Relaxed structures: Fm-3m Cu(111) on P-3m1 HfSe2(0001)

9 cells of Cu(111) on 4 of HfSe2(0001), with [01-1] along [11-20]; the film is strained by −0.8% and −0.8% in the plane and +0.5% along its normal. The learned potential PET-MAD placed the film on the substrate, for up to three pairs of terminations. DFT then relaxed up to 6 Å on each side of the interface, with the rest of the substrate held and the rest of the film rigid, and the same atoms of each slab alone.

The interface (Cu54Hf16Se32), relaxed in r2SCAN+rVV10:
102
Lattice="7.5095 0 0 -3.7548 6.5034 0 0 0 48" pbc="T T F"
Se 1.875 1.083 6.867
Se 5.63 1.083 6.867
Se -0.002 4.334 6.867
Se 3.752 4.334 6.867
Hf 1.873 3.245 8.421
Hf 5.628 3.245 8.421
Hf -0.004 6.497 8.421
Hf 3.751 6.497 8.421
Se -0.002 2.17 9.972
Se 3.753 2.17 9.972
Se -1.879 5.422 9.972
Se 1.876 5.422 9.972
Se 1.877 1.084 13.079
Se 5.632 1.084 13.079
Se 0 4.336 13.079
Se 3.755 4.336 13.079
Hf 0 0 14.634
Hf 3.755 0 14.634
Hf -1.877 3.252 14.634
Hf 1.877 3.252 14.634
Se 0 2.168 16.189
Se 3.755 2.168 16.189
Se -1.877 5.419 16.189
Se 1.877 5.419 16.189
Se 1.877 1.084 19.269
Se 5.632 1.084 19.269
Se 0 4.336 19.269
Se 3.755 4.336 19.269
Hf 0 0 20.824
Hf 3.755 0 20.824
Hf -1.877 3.252 20.824
Hf 1.877 3.252 20.824
Se 0 2.168 22.379
Se 3.755 2.168 22.379
Se -1.877 5.419 22.379
Se 1.877 5.419 22.379
Se 1.873 1.069 25.403
Se 5.628 1.067 25.401
Se -0.003 4.316 25.405
Se 3.749 4.316 25.395
Hf 1.885 3.235 26.934
Hf 5.625 3.235 26.927
Hf -0.001 6.484 26.922
Hf 3.755 6.475 26.925
Se -0.004 2.146 28.496
Se 3.756 2.136 28.566
Se -1.871 5.404 28.563
Se 1.866 5.407 28.562
Cu -0.056 2.062 30.901
Cu 2.458 2.062 30.944
Cu 4.931 2.062 30.933
Cu -1.318 4.239 30.936
Cu 1.201 4.237 30.942
Cu -2.555 6.381 30.927
Cu 2.438 6.379 30.922
Cu 3.696 4.226 31.038
Cu -0.061 6.394 30.967
Cu -0.063 0.613 32.949
Cu 2.438 0.617 32.98
Cu 4.947 0.617 32.976
Cu -1.316 2.784 32.956
Cu 1.191 2.785 32.963
Cu 3.694 2.777 33.018
Cu -0.062 4.949 32.982
Cu -2.559 4.955 33.012
Cu 2.436 4.955 33.014
Cu 1.186 1.34 35.035
Cu 3.692 1.335 35.049
Cu 6.198 1.34 35.034
Cu -0.063 3.504 35.037
Cu -1.312 5.676 35.049
Cu 1.187 5.676 35.049
Cu 2.436 3.505 35.054
Cu 4.948 3.505 35.053
Cu 3.692 5.68 35.051
Cu -0.056 2.058 37.108
Cu 2.447 2.058 37.108
Cu 4.951 2.058 37.108
Cu -1.307 4.226 37.108
Cu 1.196 4.226 37.108
Cu 3.699 4.226 37.108
Cu -2.559 6.393 37.108
Cu -0.056 6.393 37.108
Cu 2.447 6.393 37.108
Cu -0.052 0.604 39.151
Cu 2.451 0.604 39.151
Cu 4.955 0.604 39.151
Cu -1.303 2.772 39.151
Cu 1.2 2.772 39.151
Cu 3.703 2.772 39.151
Cu -2.555 4.94 39.151
Cu -0.052 4.94 39.151
Cu 2.451 4.94 39.151
Cu 1.2 1.328 41.192
Cu 3.703 1.328 41.192
Cu 6.206 1.328 41.192
Cu -0.052 3.496 41.192
Cu 2.451 3.496 41.192
Cu 4.955 3.496 41.192
Cu -1.303 5.663 41.192
Cu 1.2 5.663 41.192
Cu 3.703 5.663 41.192

The strained slab of Fm-3m Cu(111) alone (Cu54), relaxed in r2SCAN+rVV10:
54
Lattice="7.5095 0 0 -3.7548 6.5034 0 0 0 24" pbc="T T F"
Cu -0.06 2.065 6.86
Cu 2.443 2.065 6.861
Cu 4.947 2.065 6.861
Cu -1.311 4.233 6.86
Cu 1.192 4.233 6.861
Cu 3.695 4.233 6.86
Cu -2.563 6.401 6.861
Cu -0.06 6.401 6.86
Cu 2.443 6.401 6.861
Cu -0.061 0.622 8.905
Cu 2.442 0.622 8.905
Cu 4.945 0.622 8.905
Cu -1.313 2.79 8.905
Cu 1.19 2.79 8.905
Cu 3.694 2.79 8.905
Cu -2.565 4.958 8.905
Cu -0.061 4.958 8.905
Cu 2.442 4.957 8.905
Cu 1.188 1.347 10.963
Cu 3.692 1.347 10.963
Cu 6.195 1.347 10.963
Cu -0.063 3.515 10.963
Cu 2.44 3.515 10.963
Cu 4.943 3.515 10.963
Cu -1.315 5.683 10.963
Cu 1.188 5.683 10.963
Cu 3.692 5.683 10.963
Cu -0.057 2.068 13.022
Cu 2.446 2.068 13.022
Cu 4.949 2.068 13.022
Cu -1.309 4.236 13.022
Cu 1.194 4.236 13.022
Cu 3.697 4.236 13.022
Cu -2.561 6.404 13.022
Cu -0.057 6.404 13.022
Cu 2.446 6.404 13.022
Cu -0.053 0.615 15.065
Cu 2.45 0.615 15.065
Cu 4.953 0.615 15.065
Cu -1.305 2.783 15.065
Cu 1.198 2.783 15.065
Cu 3.701 2.783 15.065
Cu -2.557 4.95 15.065
Cu -0.053 4.95 15.065
Cu 2.45 4.95 15.065
Cu 1.198 1.338 17.105
Cu 3.701 1.338 17.105
Cu 6.205 1.338 17.105
Cu -0.053 3.506 17.105
Cu 2.45 3.506 17.105
Cu 4.953 3.506 17.105
Cu -1.305 5.674 17.105
Cu 1.198 5.674 17.105
Cu 3.701 5.674 17.105
